Relaxed structures from a DFT study of cyclo[CH(CH2CH3)CH2CH2CH2CH2] adsorbed on Ru(10-11)

They can include metastable forms and reference structures, such as a clean host or a free molecule. Learned potentials proposed many of the starting structures, and made any amorphous part.

A slab (C7H14Ru56), relaxed in rev-vdW-DF2 with the first 28 atoms held:
77
Lattice="9.7555 0 0 -4.8777 9.4871 0 0 0 25" pbc="T T F"
Ru 3.493 0 6
Ru 8.371 1.355 6
Ru 3.493 2.711 6
Ru -1.385 4.066 6
Ru 3.493 5.421 6
Ru -1.385 6.777 6
Ru 3.493 8.132 6
Ru 0.866 0 6.343
Ru 5.743 1.355 6.343
Ru 0.866 2.711 6.343
Ru 5.744 4.066 6.343
Ru 0.866 5.421 6.343
Ru 5.744 6.777 6.343
Ru 0.866 8.132 6.343
Ru 7.241 0 8.058
Ru 2.363 1.355 8.058
Ru 7.241 2.711 8.058
Ru 2.363 4.066 8.058
Ru -2.515 5.421 8.058
Ru 2.363 6.777 8.058
Ru -2.515 8.132 8.058
Ru 4.614 0 8.401
Ru -0.264 1.355 8.401
Ru 4.614 2.711 8.401
Ru -0.264 4.066 8.401
Ru 4.614 5.421 8.401
Ru -0.264 6.777 8.401
Ru 4.614 8.132 8.401
Ru 1.224 0.009 10.152
Ru 6.103 1.364 10.154
Ru 1.226 2.721 10.153
Ru 6.102 4.075 10.156
Ru 1.226 5.43 10.154
Ru 6.102 6.784 10.16
Ru 1.225 8.14 10.152
Ru 8.354 0.004 10.484
Ru 3.474 1.362 10.488
Ru 8.355 2.717 10.485
Ru 3.477 4.074 10.494
Ru -1.403 5.428 10.488
Ru 3.479 6.78 10.491
Ru -1.404 8.139 10.489
Ru 5.012 0.005 12.147
Ru 0.131 1.363 12.146
Ru 5.018 2.707 12.143
Ru 0.132 4.074 12.144
Ru 0.135 6.787 12.145
Ru 5.007 8.146 12.144
Ru 5.02 5.422 12.162
Ru 2.34 0.013 12.428
Ru 7.227 1.356 12.43
Ru 2.344 2.717 12.435
Ru 7.244 4.058 12.429
Ru 2.34 5.436 12.436
Ru -2.518 6.793 12.445
Ru 2.343 8.146 12.431
H 4.932 5.121 14.327
H -2.971 6.882 14.649
H 2.364 5.429 14.668
H 4.846 2.773 14.813
H 2.477 3.083 14.759
H 7.083 4.39 15.204
C 5.007 4.878 15.434
C 4.486 3.446 15.616
C 2.947 3.557 15.655
C 2.636 5.066 15.697
C -2.775 6.495 15.681
C 6.463 5.07 15.828
H 3.989 6.804 15.821
H -1.694 6.564 15.861
C 3.945 5.744 16.116
H 1.77 5.326 16.323
H -3.29 7.199 16.352
H 2.519 3.027 16.518
H 4.876 3.036 16.564
H 6.601 4.728 16.87
H 4.072 5.69 17.214

A slab (C7H14Ru56), relaxed in rev-vdW-DF2 with the first 28 atoms held:
77
Lattice="9.7555 0 0 -4.8777 9.4871 0 0 0 25" pbc="T T F"
Ru 3.493 0 6
Ru 8.371 1.355 6
Ru 3.493 2.711 6
Ru -1.385 4.066 6
Ru 3.493 5.421 6
Ru -1.385 6.777 6
Ru 3.493 8.132 6
Ru 0.866 0 6.343
Ru 5.743 1.355 6.343
Ru 0.866 2.711 6.343
Ru 5.744 4.066 6.343
Ru 0.866 5.421 6.343
Ru 5.744 6.777 6.343
Ru 0.866 8.132 6.343
Ru 7.241 0 8.058
Ru 2.363 1.355 8.058
Ru 7.241 2.711 8.058
Ru 2.363 4.066 8.058
Ru -2.515 5.421 8.058
Ru 2.363 6.777 8.058
Ru -2.515 8.132 8.058
Ru 4.614 0 8.401
Ru -0.264 1.355 8.401
Ru 4.614 2.711 8.401
Ru -0.264 4.066 8.401
Ru 4.614 5.421 8.401
Ru -0.264 6.777 8.401
Ru 4.614 8.132 8.401
Ru 1.226 0.008 10.153
Ru 6.106 1.365 10.156
Ru 1.227 2.72 10.154
Ru 6.102 4.075 10.152
Ru 1.227 5.429 10.154
Ru 6.104 6.785 10.153
Ru 1.225 8.14 10.153
Ru 8.354 0.006 10.488
Ru 3.482 1.359 10.488
Ru 8.353 2.717 10.489
Ru 3.483 4.072 10.487
Ru -1.404 5.426 10.491
Ru 3.482 6.785 10.487
Ru -1.401 8.136 10.489
Ru 5.011 0.002 12.147
Ru 0.143 1.363 12.144
Ru 5.005 2.716 12.147
Ru 0.144 4.072 12.145
Ru 5.006 5.431 12.146
Ru 0.143 6.78 12.145
Ru 5.01 8.143 12.149
Ru 2.346 0.014 12.43
Ru 7.229 1.354 12.442
Ru 2.35 2.719 12.433
Ru 7.229 4.074 12.437
Ru 2.35 5.427 12.434
Ru -2.527 6.795 12.44
Ru 2.346 8.132 12.43
H 7.32 4.082 14.46
H 7.69 1.581 14.58
H -2.32 6.755 14.572
H -0.168 6.159 15.227
H 5.525 5.484 15.362
H 5.583 2.735 15.532
H -0.339 3.81 15.58
C 7.234 4.108 15.597
C 7.394 1.562 15.661
C -2.29 6.498 15.669
H 6.837 0.631 15.832
C 6.459 5.38 15.939
C 6.577 2.8 16.01
C -0.903 5.911 16.011
C -1.106 4.379 16.128
H 8.346 1.513 16.211
H -2.518 7.443 16.181
H 6.192 5.356 17.012
H -0.517 6.332 16.951
H 6.401 2.828 17.102
H -1.06 4.058 17.184

A slab (C7H14Ru56), relaxed in rev-vdW-DF2 with the first 28 atoms held:
77
Lattice="9.7555 0 0 -4.8777 9.4871 0 0 0 25" pbc="T T F"
Ru 3.493 0 6
Ru 8.371 1.355 6
Ru 3.493 2.711 6
Ru -1.385 4.066 6
Ru 3.493 5.421 6
Ru -1.385 6.777 6
Ru 3.493 8.132 6
Ru 0.866 0 6.343
Ru 5.743 1.355 6.343
Ru 0.866 2.711 6.343
Ru 5.744 4.066 6.343
Ru 0.866 5.421 6.343
Ru 5.744 6.777 6.343
Ru 0.866 8.132 6.343
Ru 7.241 0 8.058
Ru 2.363 1.355 8.058
Ru 7.241 2.711 8.058
Ru 2.363 4.066 8.058
Ru -2.515 5.421 8.058
Ru 2.363 6.777 8.058
Ru -2.515 8.132 8.058
Ru 4.614 0 8.401
Ru -0.264 1.355 8.401
Ru 4.614 2.711 8.401
Ru -0.264 4.066 8.401
Ru 4.614 5.421 8.401
Ru -0.264 6.777 8.401
Ru 4.614 8.132 8.401
Ru 1.227 0.009 10.154
Ru 6.105 1.365 10.154
Ru 1.225 2.72 10.152
Ru 6.105 4.074 10.154
Ru 1.228 5.43 10.155
Ru 6.103 6.786 10.153
Ru 1.226 8.14 10.153
Ru 8.359 0.004 10.487
Ru 3.475 1.362 10.491
Ru -1.394 2.716 10.487
Ru 3.475 4.071 10.489
Ru -1.396 5.429 10.488
Ru 3.476 6.781 10.488
Ru -1.4 8.139 10.489
Ru 5.02 0.008 12.146
Ru 0.129 1.361 12.146
Ru 5.022 2.717 12.144
Ru 0.128 4.076 12.147
Ru 5.022 5.425 12.143
Ru 0.133 6.788 12.149
Ru 5.011 8.135 12.147
Ru 7.228 1.363 12.433
Ru 2.352 2.718 12.437
Ru 7.227 4.071 12.434
Ru 2.351 5.437 12.441
Ru -2.531 6.777 12.431
Ru 2.346 8.146 12.43
Ru -2.526 9.485 12.441
H 2.469 2.714 14.464
H 2.605 0.044 14.567
H 2.827 5.228 14.583
H 4.777 0.626 15.175
H 0.713 1.305 15.423
H 4.607 2.978 15.502
C 2.425 2.684 15.603
H 0.771 4.055 15.604
C 2.664 0.294 15.664
C 2.583 5.231 15.677
H 2.035 6.159 15.886
C 4.058 0.881 15.972
C 1.665 1.409 15.968
C 1.781 3.989 16.046
C 3.859 2.414 16.083
H 3.559 5.271 16.184
H -2.427 8.832 16.177
H 4.463 0.465 16.907
H 1.433 1.431 17.05
H 3.947 2.745 17.134
H 1.644 3.953 17.143

A slab (C7H14Ru56), relaxed in rev-vdW-DF2 with the first 28 atoms held:
77
Lattice="9.7555 0 0 -4.8777 9.4871 0 0 0 25" pbc="T T F"
Ru 3.493 0 6
Ru 8.371 1.355 6
Ru 3.493 2.711 6
Ru -1.385 4.066 6
Ru 3.493 5.421 6
Ru -1.385 6.777 6
Ru 3.493 8.132 6
Ru 0.866 0 6.343
Ru 5.743 1.355 6.343
Ru 0.866 2.711 6.343
Ru 5.744 4.066 6.343
Ru 0.866 5.421 6.343
Ru 5.744 6.777 6.343
Ru 0.866 8.132 6.343
Ru 7.241 0 8.058
Ru 2.363 1.355 8.058
Ru 7.241 2.711 8.058
Ru 2.363 4.066 8.058
Ru -2.515 5.421 8.058
Ru 2.363 6.777 8.058
Ru -2.515 8.132 8.058
Ru 4.614 0 8.401
Ru -0.264 1.355 8.401
Ru 4.614 2.711 8.401
Ru -0.264 4.066 8.401
Ru 4.614 5.421 8.401
Ru -0.264 6.777 8.401
Ru 4.614 8.132 8.401
Ru 1.225 0.009 10.153
Ru 6.103 1.364 10.152
Ru 1.227 2.72 10.155
Ru 6.104 4.075 10.154
Ru 1.226 5.43 10.153
Ru 6.105 6.784 10.154
Ru 1.227 8.141 10.154
Ru 8.354 0.005 10.489
Ru 3.476 1.363 10.489
Ru -1.396 2.714 10.487
Ru 3.475 4.073 10.49
Ru -1.394 5.426 10.488
Ru 3.475 6.781 10.488
Ru -1.396 8.14 10.488
Ru 5.01 0.011 12.149
Ru 0.133 1.357 12.146
Ru 5.018 2.719 12.146
Ru 0.129 4.072 12.147
Ru 5.022 5.428 12.144
Ru 0.128 6.785 12.147
Ru 5.021 8.136 12.143
Ru 2.345 0.001 12.431
Ru 7.222 1.37 12.429
Ru 2.353 2.707 12.441
Ru 7.226 4.074 12.433
Ru 2.353 5.432 12.44
Ru -2.528 6.783 12.434
Ru 2.348 8.148 12.441
H 2.678 5.534 14.472
H 2.38 2.814 14.568
H 2.682 8.136 14.606
H 0.233 3.575 15.048
H 4.293 3.992 15.456
H 0.503 5.901 15.475
C 2.662 5.472 15.611
C 2.283 3.092 15.656
H 4.407 6.725 15.749
C 2.687 8.028 15.72
C 0.914 3.766 15.896
C 3.337 4.15 15.982
H 1.64 8.082 16.049
C 1.204 5.279 16.053
C 3.366 6.724 16.115
H 3.225 8.909 16.098
H 2.418 2.143 16.193
H 0.421 3.358 16.792
H 3.548 4.154 17.068
H 1.117 5.584 17.111
H 3.42 6.661 17.219

A slab (C7H14Ru56), relaxed in rev-vdW-DF2 with the first 28 atoms held:
77
Lattice="9.7555 0 0 -4.8777 9.4871 0 0 0 25" pbc="T T F"
Ru 3.493 0 6
Ru 8.371 1.355 6
Ru 3.493 2.711 6
Ru -1.385 4.066 6
Ru 3.493 5.421 6
Ru -1.385 6.777 6
Ru 3.493 8.132 6
Ru 0.866 0 6.343
Ru 5.743 1.355 6.343
Ru 0.866 2.711 6.343
Ru 5.744 4.066 6.343
Ru 0.866 5.421 6.343
Ru 5.744 6.777 6.343
Ru 0.866 8.132 6.343
Ru 7.241 0 8.058
Ru 2.363 1.355 8.058
Ru 7.241 2.711 8.058
Ru 2.363 4.066 8.058
Ru -2.515 5.421 8.058
Ru 2.363 6.777 8.058
Ru -2.515 8.132 8.058
Ru 4.614 0 8.401
Ru -0.264 1.355 8.401
Ru 4.614 2.711 8.401
Ru -0.264 4.066 8.401
Ru 4.614 5.421 8.401
Ru -0.264 6.777 8.401
Ru 4.614 8.132 8.401
Ru 1.223 0.007 10.155
Ru 6.103 1.364 10.152
Ru 1.223 2.724 10.16
Ru 6.1 4.075 10.151
Ru 1.229 5.429 10.157
Ru 6.108 6.786 10.158
Ru 1.225 8.141 10.153
Ru 8.354 0.007 10.485
Ru 3.473 1.36 10.488
Ru -1.398 2.719 10.489
Ru 3.475 4.07 10.489
Ru -1.398 5.423 10.488
Ru 3.479 6.782 10.489
Ru -1.403 8.14 10.486
Ru 5.011 0.007 12.148
Ru 0.133 1.359 12.146
Ru 5.012 2.715 12.146
Ru 5.015 5.426 12.144
Ru 0.142 6.794 12.133
Ru 5.01 8.137 12.149
Ru 0.133 4.077 12.16
Ru 2.341 0.004 12.431
Ru 7.222 1.36 12.43
Ru 2.358 2.708 12.439
Ru 7.21 4.061 12.421
Ru 2.369 5.439 12.439
Ru -2.524 6.779 12.444
Ru 2.345 8.149 12.43
H -0.064 4.626 14.311
H 2.582 5.204 14.647
H -1.825 6.533 14.585
H 2.335 2.898 14.686
H 0.064 2.345 15.203
H 7.543 4.049 15.229
C -0.125 4.53 15.439
C -2.078 6.179 15.616
H 0.808 6.534 15.57
C 1.989 3.344 15.655
C 2.248 4.867 15.666
H -3.166 6.261 15.742
C 0.466 3.168 15.816
C -1.584 4.749 15.82
C 0.9 5.522 15.996
H 3.064 5.172 16.337
H -1.59 6.891 16.297
H 2.563 2.809 16.426
H 0.215 2.95 16.87
H -1.727 4.46 16.878
H 0.767 5.605 17.092
